Relaxed crystal structures

AgGaTe2 (Pna21), relaxed in HSE06:
{"group": "Pna2_1", "cell": {"a": 7.575, "b": 8.959, "c": 7.291}, "sites": [["Ag", "4a", 0.0917, 0.1239, 0], ["Ga", "4a", 0.0726, 0.627, -0.0051], ["Te", "4a", 0.0661, 0.6174, 0.3583], ["Te", "4a", 0.0951, 0.1318, 0.3831]]}

AuAlTe2 (Pna21), relaxed in HSE06:
{"group": "Pna2_1", "cell": {"a": 7.541, "b": 8.796, "c": 7.231}, "sites": [["Au", "4a", 0.1002, 0.127, 0], ["Al", "4a", 0.076, 0.6271, -0.0134], ["Te", "4a", 0.0671, 0.6211, 0.3525], ["Te", "4a", 0.0904, 0.1263, 0.3754]]}

NaGaSn2 (Pna21), relaxed in r2SCAN:
{"group": "Pna2_1", "cell": {"a": 11.178, "b": 6.186, "c": 6.202}, "sites": [["Na", "4a", 0.1028, 0.7398, 0.88], ["Ga", "4a", 0.1411, 0.0891, 0.2059], ["Sn", "4a", 0.1519, 0.4094, 0.5266], ["Sn", "4a", 1.0001, 0.2369, 0.8741]]}

NaAgAs2 (Pna21), relaxed in HSE06:
{"group": "Pna2_1", "cell": {"a": 10.914, "b": 6.394, "c": 5.547}, "sites": [["Na", "4a", 0.0828, 0.8346, 0.88], ["Ag", "4a", 0.1817, 0.226, 0.1576], ["As", "4a", 0.1343, 0.4792, 0.5296], ["As", "4a", 1.0098, 0.2852, 0.8391]]}

NaAgAs2 (Pna21), relaxed in r2SCAN:
{"group": "Pna2_1", "cell": {"a": 10.64, "b": 5.914, "c": 5.728}, "sites": [["Na", "4a", 0.1068, 0.7773, 0.88], ["Ag", "4a", 0.1515, 0.1412, 0.1885], ["As", "4a", 0.1337, 0.44, 0.5319], ["As", "4a", -0.0063, 0.2621, 0.8504]]}

NaAgSb2 (Pna21), relaxed in HSE06:
{"group": "Pna2_1", "cell": {"a": 11.399, "b": 6.317, "c": 6.24}, "sites": [["Na", "4a", 0.1074, 0.7543, 0.88], ["Ag", "4a", 0.1454, 0.1152, 0.1923], ["Sb", "4a", 0.1438, 0.4274, 0.5208], ["Sb", "4a", 0.9958, 0.2419, 0.8521]]}

NaAuSb2 (Pna21), relaxed in HSE06:
{"group": "Pna2_1", "cell": {"a": 11.188, "b": 6.239, "c": 6.159}, "sites": [["Na", "4a", 0.1064, 0.7506, 0.88], ["Au", "4a", 0.1446, 0.1105, 0.1978], ["Sb", "4a", 0.1483, 0.4188, 0.5235], ["Sb", "4a", 0.9957, 0.2374, 0.8638]]}

NaCuSb2 (Pna21), relaxed in HSE06:
{"group": "Pna2_1", "cell": {"a": 10.983, "b": 6.061, "c": 6.043}, "sites": [["Na", "4a", 0.1056, 0.7353, 0.88], ["Cu", "4a", 0.1423, 0.1034, 0.1887], ["Sb", "4a", 0.1519, 0.419, 0.5084], ["Sb", "4a", 0.9979, 0.2271, 0.8578]]}

LiCuAs2 (Pna21), relaxed in HSE06:
{"group": "Pna2_1", "cell": {"a": 9.754, "b": 5.428, "c": 5.354}, "sites": [["Li", "4a", 0.1041, 0.7459, 0.88], ["Cu", "4a", 0.1458, 0.1103, 0.1844], ["As", "4a", 0.1454, 0.4281, 0.511], ["As", "4a", 0.9964, 0.2396, 0.8433]]}

NaAgSbAs (Pna21), relaxed in HSE06:
{"group": "Pna2_1", "cell": {"a": 10.903, "b": 6.141, "c": 6.043}, "sites": [["Na", "4a", 0.113, 0.7585, 0.88], ["Ag", "4a", 0.1467, 0.1193, 0.2003], ["As", "4a", 0.1386, 0.4295, 0.5307], ["Sb", "4a", 0.9938, 0.2559, 0.854]]}

NaAgSb2 (C2221), relaxed in HSE06:
{"group": "C222_1", "cell": {"a": 6.691, "b": 10.6, "c": 6.315}, "sites": [["Na", "4a", 0.8282, 0, 0], ["Ag", "4b", 0, 0.2278, 0.25], ["Sb", "8c", 0.352, 0.1251, 0.0807]]}

NaAgSb2 (P212121), relaxed in HSE06:
{"group": "P2_12_12_1", "cell": {"a": 6.701, "b": 10.638, "c": 6.271}, "sites": [["Na", "4a", 0.0838, 0.9643, 0.0506], ["Ag", "4a", 0.2355, 0.2262, 0.2399], ["Sb", "4a", 0.5928, 0.1212, 0.0867], ["Sb", "4a", 0.889, 0.1273, 0.4246]]}
